Relaxed structures: Fm-3m CaSe(100) on Pmc21 ScAlN2(110) [wurtzite (10-10)]

6 cells of CaSe(100) on 3 of ScAlN2(110), with [011] along [1-11]; the film is strained by +0.5% and −5.0% in the plane and +0.8% along its normal. The learned potential PET-MAD placed the film on the substrate, for up to three pairs of terminations. DFT then relaxed up to 6 Å on each side of the interface, with the rest of the substrate held and the rest of the film rigid, and the same atoms of each slab alone.

The interface (42 Al, 42 Ca, 84 N, 42 Sc and 42 Se atoms), relaxed in r2SCAN+rVV10:
252
Lattice="4.9339 6.7844 0 -9.8678 6.7844 0 0 0 53.76" pbc="T T F"
Sc -2.418 4.677 7.399
Sc 2.516 4.677 7.399
Sc -2.418 11.462 7.399
N -0.53 1.122 7.516
N -5.464 7.907 7.516
N -0.53 7.907 7.516
N -5.371 4.73 7.559
N -0.437 4.73 7.559
N -5.371 11.514 7.559
Al -7.2 8.007 7.881
Al -2.266 8.007 7.881
Al 2.668 8.007 7.881
N -7.933 6.409 8.332
N -2.999 6.409 8.332
N 1.935 6.409 8.332
Sc -0.011 2.88 8.389
Al -4.899 6.357 8.365
Al 0.035 6.357 8.365
Sc -4.944 9.665 8.389
Sc -0.011 9.665 8.389
Al -4.899 13.141 8.365
N -2.77 2.896 8.494
N -7.704 9.681 8.494
N -2.77 9.681 8.494
N -5.261 6.376 10.328
N -0.327 6.376 10.328
N 4.607 6.376 10.328
N -0.497 2.753 10.418
Al -2.368 2.873 10.411
Sc -7.413 6.293 10.359
Sc -2.479 6.293 10.359
Sc 2.455 6.294 10.359
N -5.431 9.538 10.418
N -0.497 9.538 10.418
Al -7.302 9.657 10.411
Al -2.368 9.657 10.411
N -7.898 8.082 11.222
N -2.964 8.082 11.222
N 1.97 8.082 11.222
Al 0.078 1.21 11.292
Sc -4.944 4.517 11.334
Sc -0.01 4.517 11.334
Al -4.856 7.995 11.292
Al 0.078 7.995 11.292
Sc -4.944 11.301 11.334
N -2.776 4.477 11.379
N 2.157 4.477 11.379
N -2.776 11.261 11.379
N -0.308 1.225 13.196
Sc -7.404 7.968 13.219
N -5.242 8.01 13.196
Sc -2.47 7.968 13.219
N -0.308 8.01 13.196
Sc 2.464 7.968 13.219
N -5.431 4.391 13.323
N -0.497 4.391 13.323
Al -2.375 4.495 13.265
Al 2.559 4.495 13.265
N -5.431 11.176 13.323
Al -2.375 11.279 13.265
N -2.964 2.951 14.132
N 1.97 2.951 14.132
N -2.964 9.735 14.132
Al 0.092 2.847 14.19
Sc -4.937 6.158 14.235
Sc -0.003 6.158 14.235
Al -4.842 9.631 14.19
Al 0.092 9.631 14.19
Sc -4.937 12.943 14.235
N -7.709 6.117 14.259
N -2.775 6.117 14.259
N 2.159 6.117 14.259
Sc -2.47 2.81 16.116
N -0.308 2.852 16.092
Sc -7.404 9.594 16.116
N -5.242 9.636 16.092
Sc -2.47 9.594 16.116
N -0.308 9.636 16.092
N -5.431 6.018 16.219
N -0.497 6.018 16.219
Al -7.309 6.121 16.161
Al -2.375 6.121 16.161
Al 2.559 6.121 16.161
N -5.431 12.802 16.219
N -2.964 4.577 17.028
N 1.97 4.577 17.028
N -2.964 11.361 17.028
Sc -0.003 1 17.132
Al -4.842 4.473 17.086
Al 0.092 4.473 17.086
Sc -4.937 7.785 17.132
Sc -0.003 7.785 17.132
Al -4.842 11.258 17.086
N -7.709 7.743 17.155
N -2.775 7.743 17.155
N 2.159 7.743 17.155
Sc -2.47 4.436 19.012
Sc 2.464 4.436 19.012
N -5.242 4.478 18.989
N -0.308 4.478 18.989
Sc -2.47 11.221 19.012
N -5.242 11.262 18.989
N -0.497 0.86 19.116
N -5.431 7.644 19.116
N -0.497 7.644 19.116
Al -7.309 7.748 19.057
Al -2.375 7.748 19.057
Al 2.559 7.748 19.057
N -7.898 6.203 19.925
N -2.964 6.203 19.925
N 1.97 6.203 19.925
Sc -0.003 2.627 20.028
Al -4.842 6.1 19.983
Al 0.092 6.1 19.983
Sc -4.937 9.411 20.028
Sc -0.003 9.411 20.028
Al -4.842 12.884 19.983
N -2.775 2.585 20.052
N -7.709 9.37 20.052
N -2.775 9.37 20.052
Al -2.391 2.576 21.948
Sc -7.406 6.101 21.927
N -5.249 6.122 21.87
Sc -2.49 6.093 21.936
Sc 2.458 6.124 21.918
N -0.319 6.165 21.881
Al -7.315 9.364 21.937
Al -2.372 9.409 21.94
N -5.244 12.925 21.875
N -0.5 2.474 22.005
N -5.428 9.3 22.019
N -0.492 9.308 22.02
N -2.835 4.187 22.84
N 2.132 4.226 22.794
Sc -0.003 4.293 22.783
Al -4.827 7.726 22.818
N -2.962 7.887 22.804
Sc -4.921 11.11 22.846
Al 0.088 0.942 22.891
Sc -4.973 4.299 22.923
N -7.898 7.846 22.881
Al 0.118 7.768 22.884
N 1.992 7.857 22.917
N -2.77 11.023 22.957
N -0.544 4.122 24.73
Al -2.411 4.193 24.717
Al 2.477 4.281 24.666
N -5.231 7.71 24.716
N -0.286 7.812 24.814
Sc -2.423 7.854 24.795
N -5.501 11.036 24.826
N -0.338 0.928 24.851
Sc -7.364 7.729 24.913
Al -2.4 11.064 24.94
N -5.451 4.244 24.961
Sc 2.366 7.725 24.998
Al -4.832 9.413 25.26
Al 0.211 2.622 25.359
N -2.667 5.924 25.361
N 1.916 5.781 25.602
Al 0.116 9.451 25.629
N 1.968 2.792 25.653
Sc -0.125 5.84 25.713
N -3.025 2.83 25.842
N -7.737 5.891 25.808
Sc -4.612 5.979 25.807
N -3.147 9.545 25.826
Sc -4.809 12.672 25.879
Ca 2.388 4.459 27.679
Ca -3.105 3.393 28.187
Se -0.376 4.193 28.225
Ca -6.86 5.75 28.288
Ca -3.885 9.205 28.284
Se -1.006 9.702 28.271
Se -3.841 6.289 28.44
Se -6.876 8.557 28.545
Se -4.739 12.021 28.507
Se 2.103 7.364 28.565
Ca 0.058 1.341 28.741
Ca -0.802 6.954 28.818
Se -3.198 3.518 31.415
Se -6.615 5.756 31.407
Ca -3.756 6.309 31.426
Ca -6.881 8.63 31.428
Se -3.986 9.169 31.372
Ca -1.129 9.78 31.44
Se 0.064 1.269 31.522
Ca -0.337 4.098 31.501
Se 2.482 4.631 31.514
Ca 2.109 7.447 31.461
Ca -4.552 11.959 31.486
Se -0.828 6.913 31.552
Ca 0.042 1.252 34.438
Ca -3.247 3.513 34.438
Se -0.369 4.078 34.438
Ca 2.509 4.644 34.438
Ca -6.537 5.774 34.438
Se -3.658 6.34 34.438
Ca -0.78 6.905 34.438
Se 2.098 7.47 34.438
Se -6.948 8.601 34.438
Ca -4.069 9.166 34.438
Se -1.191 9.732 34.438
Se -4.481 11.993 34.438
Se 0.042 1.252 37.422
Se -3.247 3.513 37.422
Ca -0.369 4.078 37.422
Se 2.509 4.644 37.422
Se -6.537 5.774 37.422
Ca -3.658 6.34 37.422
Se -0.78 6.905 37.422
Ca 2.098 7.47 37.422
Ca -6.948 8.601 37.422
Se -4.069 9.166 37.422
Ca -1.191 9.732 37.422
Ca -4.481 11.993 37.422
Ca 0.042 1.252 40.407
Ca -3.247 3.513 40.407
Se -0.369 4.078 40.407
Ca 2.509 4.644 40.407
Ca -6.537 5.774 40.407
Se -3.658 6.34 40.407
Ca -0.78 6.905 40.407
Se 2.098 7.47 40.407
Se -6.948 8.601 40.407
Ca -4.069 9.166 40.407
Se -1.191 9.732 40.407
Se -4.481 11.993 40.407
Se 0.041 1.253 43.359
Se -3.248 3.515 43.359
Ca -0.368 4.08 43.403
Se 2.508 4.646 43.359
Se -6.537 5.776 43.359
Ca -3.658 6.341 43.403
Se -0.781 6.907 43.359
Ca 2.099 7.472 43.403
Ca -6.947 8.602 43.403
Se -4.071 9.168 43.359
Ca -1.191 9.733 43.403
Ca -4.48 11.995 43.403
Ca 0.042 1.254 46.272
Ca -3.248 3.515 46.272
Ca 2.509 4.646 46.272
Ca -6.537 5.777 46.272
Ca -0.781 6.908 46.272
Ca -4.07 9.169 46.272
Se -0.37 4.081 46.393
Se -3.659 6.343 46.393
Se 2.097 7.473 46.393
Se -6.948 8.604 46.393
Se -1.192 9.735 46.393
Se -4.481 11.996 46.393

The strained slab of Fm-3m CaSe(100) alone (42 Ca and 42 Se atoms), relaxed in r2SCAN+rVV10:
84
Lattice="4.9339 6.7844 0 -9.8678 6.7844 0 0 0 32" pbc="T T F"
Se -0.365 4.087 7.029
Se -3.655 6.349 7.029
Se 2.102 7.479 7.03
Se -6.942 8.608 7.03
Se -1.186 9.738 7.03
Se -4.475 12.004 7.029
Ca -3.241 3.521 7.149
Ca -6.533 5.78 7.15
Ca -0.778 6.912 7.15
Ca -4.065 9.175 7.15
Ca 0.046 1.26 7.15
Ca 2.513 4.652 7.15
Ca -0.366 4.084 10.021
Ca -3.655 6.346 10.021
Ca 2.101 7.476 10.02
Ca -6.942 8.608 10.018
Ca -1.187 9.739 10.017
Ca -4.476 12 10.021
Se 0.046 1.259 10.063
Se -3.243 3.52 10.063
Se 2.513 4.651 10.064
Se -6.532 5.782 10.063
Se -0.776 6.912 10.062
Se -4.064 9.174 10.062
Ca 0.048 1.257 13.016
Ca -3.241 3.518 13.016
Se -0.363 4.084 13.016
Ca 2.515 4.649 13.016
Ca -6.53 5.78 13.016
Se -3.652 6.345 13.016
Ca -0.774 6.91 13.016
Se 2.104 7.476 13.016
Se -6.941 8.607 13.016
Ca -4.063 9.172 13.016
Se -1.185 9.737 13.016
Se -4.474 11.999 13.016
Se 0.048 1.257 16
Se -3.241 3.518 16
Ca -0.363 4.084 16
Se 2.515 4.649 16
Se -6.53 5.78 16
Ca -3.652 6.345 16
Se -0.774 6.91 16
Ca 2.104 7.476 16
Ca -6.941 8.607 16
Se -4.063 9.172 16
Ca -1.185 9.737 16
Ca -4.474 11.999 16
Ca 0.048 1.257 18.985
Ca -3.241 3.518 18.985
Se -0.363 4.084 18.985
Ca 2.515 4.649 18.985
Ca -6.53 5.78 18.985
Se -3.652 6.345 18.985
Ca -0.774 6.91 18.985
Se 2.104 7.476 18.985
Se -6.941 8.607 18.985
Ca -4.063 9.172 18.985
Se -1.185 9.737 18.985
Se -4.474 11.999 18.985
Se 0.047 1.259 21.937
Se -3.242 3.52 21.937
Se 2.514 4.651 21.937
Se -6.531 5.782 21.937
Se -0.775 6.912 21.937
Se -4.064 9.174 21.937
Ca -0.362 4.085 21.981
Ca -3.651 6.346 21.981
Ca 2.105 7.477 21.981
Ca -6.941 8.608 21.981
Ca -1.184 9.739 21.981
Ca -4.474 12 21.981
Ca 0.048 1.259 24.85
Ca -3.241 3.521 24.85
Ca 2.515 4.652 24.85
Ca -6.53 5.782 24.85
Ca -0.774 6.913 24.85
Ca -4.063 9.174 24.85
Se -0.363 4.086 24.971
Se -3.653 6.348 24.971
Se 2.104 7.479 24.971
Se -6.942 8.609 24.971
Se -1.186 9.74 24.971
Se -4.475 12.002 24.971
